Relaxed structures: CsBi2F7

Films of CsBi2F7 with (100) faces were cut to different thicknesses. Each has the bulk's composition, and bare surfaces. Indices refer to the conventional cell of the ordered crystal (Cmmm). The in-plane lattice was held at the bulk's, and all atoms relaxed.

CsBi2F7 (Cmmm), relaxed in PBEsol:
{"group": "Cmmm", "cell": {"a": 7.274, "b": 11.844, "c": 4.533}, "sites": [["Bi", "4j", 0, 0.3064, 0.5], ["Cs", "2a", 0, 0, 0], ["F", "2c", 0, 0.5, 0.5], ["F", "4i", 0, 0.2885, 0], ["F", "8q", 0.1868, 0.1464, 0.5]]}

The (100) surface of CsBi2F7 (Cmmm), 3.6 Å film, relaxed in HSE06:
10
Lattice="11.9655 0 0 0 4.5542 0 0 0 15.7173" pbc="T T F"
F 3.934 2.277 6.444
F 8.031 2.277 6.444
F 2.655 0 7.859
Cs 5.983 0 7.859
F 9.311 0 7.859
F 0 2.277 7.859
Bi 2.434 2.277 7.859
Bi 9.531 2.277 7.859
F 3.934 2.277 9.273
F 8.031 2.277 9.273

The (100) surface of CsBi2F7 (Cmmm), 3.6 Å film, relaxed in PBEsol:
10
Lattice="11.8442 0 0 0 4.5335 0 0 0 15.7173" pbc="T T F"
F 3.923 2.267 6.432
F 7.922 2.267 6.432
F 2.639 0 7.859
Cs 5.922 0 7.859
F 9.205 0 7.859
F 0 2.267 7.859
Bi 2.416 2.267 7.859
Bi 9.428 2.267 7.859
F 3.923 2.267 9.285
F 7.922 2.267 9.285

The (100) surface of CsBi2F7 (Cmmm), 3.6 Å film, relaxed in r2SCAN:
10
Lattice="11.879 0 0 0 4.5409 0 0 0 15.7173" pbc="T T F"
F 3.946 2.27 6.445
F 7.933 2.27 6.445
F 2.69 0 7.859
Cs 5.94 0 7.859
F 9.189 0 7.859
F 0 2.27 7.859
Bi 2.438 2.27 7.859
Bi 9.441 2.27 7.859
F 3.946 2.27 9.273
F 7.933 2.27 9.273

The (100) surface of CsBi2F7 (Cmmm), 7.3 Å film, relaxed in HSE06:
20
Lattice="11.9655 0 0 0 4.5542 0 0 0 19.3544" pbc="T T F"
F 3.844 2.277 6.4
F 8.121 2.277 6.4
Cs 5.983 0 7.099
F 0 2.277 7.347
F 2.564 0 7.928
F 9.402 0 7.928
Bi 2.33 2.277 7.884
Bi 9.636 2.277 7.884
F 4.169 2.277 9.139
F 7.796 2.277 9.139
F 1.813 2.277 10.215
F 10.152 2.277 10.215
F 3.419 0 11.426
F 8.546 0 11.426
Bi 3.653 2.277 11.471
Bi 8.312 2.277 11.471
F 5.983 2.277 12.007
Cs 0 0 12.255
F 2.139 2.277 12.954
F 9.827 2.277 12.954

The (100) surface of CsBi2F7 (Cmmm), 7.3 Å film, relaxed in PBEsol:
20
Lattice="11.8442 0 0 0 4.5335 0 0 0 19.3544" pbc="T T F"
F 3.877 2.267 6.438
F 7.968 2.267 6.438
Cs 5.922 0 7.171
F 0 2.267 7.362
Bi 2.313 2.267 7.893
Bi 9.532 2.267 7.893
F 2.551 0 7.96
F 9.293 0 7.96
F 4.161 2.267 9.176
F 7.683 2.267 9.176
F 1.761 2.267 10.178
F 10.083 2.267 10.178
F 3.371 0 11.395
F 8.473 0 11.395
Bi 3.61 2.267 11.461
Bi 8.235 2.267 11.461
F 5.922 2.267 11.992
Cs 0 0 12.183
F 2.046 2.267 12.916
F 9.799 2.267 12.916

The (100) surface of CsBi2F7 (Cmmm), 7.3 Å film, relaxed in r2SCAN:
20
Lattice="11.879 0 0 0 4.5409 0 0 0 19.3544" pbc="T T F"
F 3.898 2.27 6.443
F 7.981 2.27 6.443
Cs 5.94 0 7.262
F 0 2.27 7.38
Bi 2.334 2.27 7.885
Bi 9.545 2.27 7.885
F 2.605 0 7.993
F 9.274 0 7.993
F 4.164 2.27 9.174
F 7.715 2.27 9.174
F 1.775 2.27 10.181
F 10.104 2.27 10.181
F 3.334 0 11.362
F 8.545 0 11.362
Bi 3.605 2.27 11.469
Bi 8.274 2.27 11.469
F 5.94 2.27 11.975
Cs 0 0 12.092
F 2.041 2.27 12.911
F 9.838 2.27 12.911

The (100) surface of CsBi2F7 (Cmmm), 10.9 Å film, relaxed in HSE06:
30
Lattice="11.9655 0 0 0 4.5542 0 0 0 22.9915" pbc="T T F"
F 3.927 2.277 6.436
F 8.039 2.277 6.436
Cs 5.983 0 7.122
F 0 2.277 7.448
Bi 2.353 2.277 7.885
Bi 9.613 2.277 7.885
F 2.552 0 8.008
F 9.413 0 8.008
F 4.162 2.277 9.181
F 7.804 2.277 9.181
F 1.777 2.277 10.136
F 10.189 2.277 10.136
Cs 0 0 11.496
F 3.486 0 11.496
F 8.479 0 11.496
Bi 3.694 2.277 11.496
F 5.983 2.277 11.496
Bi 8.272 2.277 11.496
F 1.777 2.277 12.855
F 10.189 2.277 12.855
F 4.162 2.277 13.811
F 7.804 2.277 13.811
F 2.552 0 14.983
F 9.413 0 14.983
Bi 2.353 2.277 15.106
Bi 9.613 2.277 15.106
F 0 2.277 15.544
Cs 5.983 0 15.869
F 3.927 2.277 16.555
F 8.039 2.277 16.555

The (100) surface of CsBi2F7 (Cmmm), 10.9 Å film, relaxed in PBEsol:
30
Lattice="11.8442 0 0 0 4.5335 0 0 0 22.9915" pbc="T T F"
F 3.923 2.267 6.465
F 7.921 2.267 6.465
Cs 5.922 0 7.214
F 0 2.267 7.42
Bi 2.326 2.267 7.899
Bi 9.519 2.267 7.899
F 2.531 0 8.035
F 9.313 0 8.035
F 4.146 2.267 9.203
F 7.698 2.267 9.203
F 1.718 2.267 10.139
F 10.126 2.267 10.139
Cs 0 0 11.496
F 3.394 0 11.496
F 8.45 0 11.496
Bi 3.639 2.267 11.496
F 5.922 2.267 11.496
Bi 8.205 2.267 11.496
F 1.718 2.267 12.853
F 10.126 2.267 12.853
F 4.146 2.267 13.789
F 7.698 2.267 13.789
F 2.531 0 14.957
F 9.313 0 14.957
Bi 2.326 2.267 15.093
Bi 9.519 2.267 15.093
F 0 2.267 15.571
Cs 5.922 0 15.777
F 3.923 2.267 16.527
F 7.921 2.267 16.527

The (100) surface of CsBi2F7 (Cmmm), 10.9 Å film, relaxed in r2SCAN:
30
Lattice="11.879 0 0 0 4.5409 0 0 0 22.9915" pbc="T T F"
F 3.955 2.27 6.473
F 7.924 2.27 6.473
Cs 5.94 0 7.301
F 0 2.27 7.482
Bi 2.351 2.27 7.894
Bi 9.528 2.27 7.894
F 2.587 0 8.086
F 9.292 0 8.086
F 4.162 2.27 9.197
F 7.717 2.27 9.197
F 1.744 2.27 10.132
F 10.135 2.27 10.132
Cs 0 0 11.496
F 3.396 0 11.496
F 8.483 0 11.496
Bi 3.652 2.27 11.496
F 5.94 2.27 11.496
Bi 8.227 2.27 11.496
F 1.744 2.27 12.86
F 10.135 2.27 12.86
F 4.162 2.27 13.795
F 7.717 2.27 13.795
F 2.587 0 14.905
F 9.292 0 14.905
Bi 2.351 2.27 15.098
Bi 9.528 2.27 15.098
F 0 2.27 15.51
Cs 5.94 0 15.69
F 3.955 2.27 16.518
F 7.924 2.27 16.518

The (100) surface of CsBi2F7 (Cmmm), 14.5 Å film, relaxed in HSE06:
40
Lattice="11.9655 0 0 0 4.5542 0 0 0 26.6286" pbc="T T F"
F 3.919 2.277 6.422
F 8.047 2.277 6.422
Cs 5.983 0 7.101
F 0 2.277 7.441
Bi 2.353 2.277 7.881
Bi 9.613 2.277 7.881
F 2.554 0 8.017
F 9.412 0 8.017
F 4.162 2.277 9.165
F 7.804 2.277 9.165
F 1.768 2.277 10.135
F 10.198 2.277 10.135
Cs 0 0 11.498
Bi 3.69 2.277 11.501
F 5.983 2.277 11.507
Bi 8.276 2.277 11.501
F 3.518 0 11.584
F 8.448 0 11.584
F 1.786 2.277 12.864
F 10.18 2.277 12.864
F 4.197 2.277 13.765
F 7.769 2.277 13.765
F 2.465 0 15.045
F 9.501 0 15.045
Cs 5.983 0 15.13
F 0 2.277 15.122
Bi 2.293 2.277 15.128
Bi 9.673 2.277 15.128
F 4.215 2.277 16.494
F 7.75 2.277 16.494
F 1.821 2.277 17.463
F 10.144 2.277 17.463
F 3.429 0 18.611
F 8.537 0 18.611
Bi 3.63 2.277 18.748
Bi 8.335 2.277 18.748
F 5.983 2.277 19.188
Cs 0 0 19.528
F 2.064 2.277 20.206
F 9.902 2.277 20.206

The (100) surface of CsBi2F7 (Cmmm), 14.5 Å film, relaxed in PBEsol:
40
Lattice="11.8442 0 0 0 4.5335 0 0 0 26.6286" pbc="T T F"
F 3.916 2.267 6.461
F 7.928 2.267 6.461
Cs 5.922 0 7.206
F 0 2.267 7.418
Bi 2.324 2.267 7.902
Bi 9.52 2.267 7.902
F 2.533 0 8.049
F 9.311 0 8.049
F 4.146 2.267 9.199
F 7.699 2.267 9.199
F 1.712 2.267 10.145
F 10.132 2.267 10.145
Cs 0 0 11.532
Bi 3.635 2.267 11.504
F 5.922 2.267 11.509
Bi 8.209 2.267 11.504
F 3.421 0 11.579
F 8.423 0 11.579
F 1.736 2.267 12.861
F 10.108 2.267 12.861
F 4.186 2.267 13.767
F 7.658 2.267 13.767
F 2.501 0 15.049
F 9.343 0 15.049
Cs 5.922 0 15.097
F 0 2.267 15.12
Bi 2.287 2.267 15.124
Bi 9.557 2.267 15.124
F 4.21 2.267 16.484
F 7.634 2.267 16.484
F 1.776 2.267 17.43
F 10.068 2.267 17.43
F 3.389 0 18.58
F 8.456 0 18.58
Bi 3.598 2.267 18.727
Bi 8.247 2.267 18.727
F 5.922 2.267 19.211
Cs 0 0 19.423
F 2.006 2.267 20.167
F 9.838 2.267 20.167

The (100) surface of CsBi2F7 (Cmmm), 14.5 Å film, relaxed in r2SCAN:
40
Lattice="11.879 0 0 0 4.5409 0 0 0 26.6286" pbc="T T F"
F 3.952 2.27 6.468
F 7.927 2.27 6.468
Cs 5.94 0 7.285
F 0 2.27 7.492
Bi 2.354 2.27 7.897
Bi 9.525 2.27 7.897
F 2.589 0 8.106
F 9.29 0 8.106
F 4.164 2.27 9.19
F 7.715 2.27 9.19
F 1.739 2.27 10.133
F 10.14 2.27 10.133
Cs 0 0 11.492
Bi 3.65 2.27 11.51
F 5.94 2.27 11.518
Bi 8.229 2.27 11.51
F 3.425 0 11.609
F 8.454 0 11.609
F 1.748 2.27 12.86
F 10.131 2.27 12.86
F 4.191 2.27 13.769
F 7.688 2.27 13.769
F 2.514 0 15.02
F 9.365 0 15.02
Cs 5.94 0 15.136
F 0 2.27 15.11
Bi 2.289 2.27 15.119
Bi 9.59 2.27 15.119
F 4.2 2.27 16.496
F 7.679 2.27 16.496
F 1.775 2.27 17.438
F 10.104 2.27 17.438
F 3.351 0 18.523
F 8.528 0 18.523
Bi 3.586 2.27 18.732
Bi 8.293 2.27 18.732
F 5.94 2.27 19.137
Cs 0 0 19.343
F 1.988 2.27 20.161
F 9.891 2.27 20.161
